Relaxed structures: Pnma NiSi(001) on Pca21 HfO2(100)

3 cells of NiSi(001) on 2 of HfO2(100), with [100] along [001]; the film is strained by +0.4% and −1.4% in the plane and +0.6% along its normal. The learned potential PET-MAD placed the film on the substrate, for up to three pairs of terminations. DFT then relaxed up to 6 Å on each side of the interface, with the rest of the substrate held and the rest of the film rigid, and the same atoms of each slab alone.

The strained slab of Pnma NiSi(001) alone (30 Ni and 30 Si atoms), relaxed in r2SCAN+rVV10:
60
Lattice="0 5.0371 0 -10.0294 0 0 0 0 25.92" pbc="T T F"
Si -1.469 3.115 6.543
Si -8.202 3.531 6.957
Si -4.767 3.529 6.961
Ni -9.726 1.918 7.217
Ni -3.242 1.917 7.218
Ni -6.487 1.945 7.309
Ni -2.872 4.384 7.789
Ni -0.068 4.384 7.789
Ni -6.485 4.406 7.979
Si -8.182 0.825 8.346
Si -4.788 0.825 8.345
Si -1.469 1.035 8.375
Si -9.846 2.739 9.352
Si -6.485 2.715 9.436
Si -3.123 2.739 9.352
Ni -8.205 4.278 9.965
Ni -4.764 4.278 9.964
Ni -1.47 4.318 9.98
Ni -8.172 1.758 10.63
Ni -4.797 1.758 10.629
Ni -1.47 1.776 10.627
Si -9.841 0.197 11.232
Si -6.485 0.186 11.192
Si -3.129 0.197 11.232
Si -8.157 3.418 12.163
Si -4.814 3.418 12.163
Si -1.471 3.418 12.163
Ni -9.828 1.847 12.759
Ni -6.485 1.847 12.759
Ni -3.142 1.847 12.759
Ni -9.828 4.365 13.432
Ni -6.485 4.365 13.432
Ni -3.142 4.365 13.432
Si -8.157 0.9 14.028
Si -4.814 0.9 14.028
Si -1.471 0.9 14.028
Si -9.828 2.706 14.952
Si -6.485 2.706 14.952
Si -3.142 2.706 14.952
Ni -8.157 4.273 15.552
Ni -4.814 4.273 15.552
Ni -1.471 4.273 15.552
Ni -8.157 1.774 16.206
Ni -4.814 1.774 16.206
Ni -1.471 1.774 16.206
Si -9.828 0.212 16.763
Si -6.485 0.212 16.763
Si -3.142 0.212 16.763
Si -8.157 3.424 17.793
Si -4.814 3.424 17.793
Si -1.471 3.424 17.793
Ni -9.828 1.893 18.267
Ni -6.485 1.893 18.267
Ni -3.142 1.893 18.267
Ni -9.829 4.453 18.924
Ni -6.486 4.453 18.924
Ni -3.143 4.453 18.924
Si -8.156 0.888 19.343
Si -4.813 0.888 19.343
Si -1.47 0.888 19.343
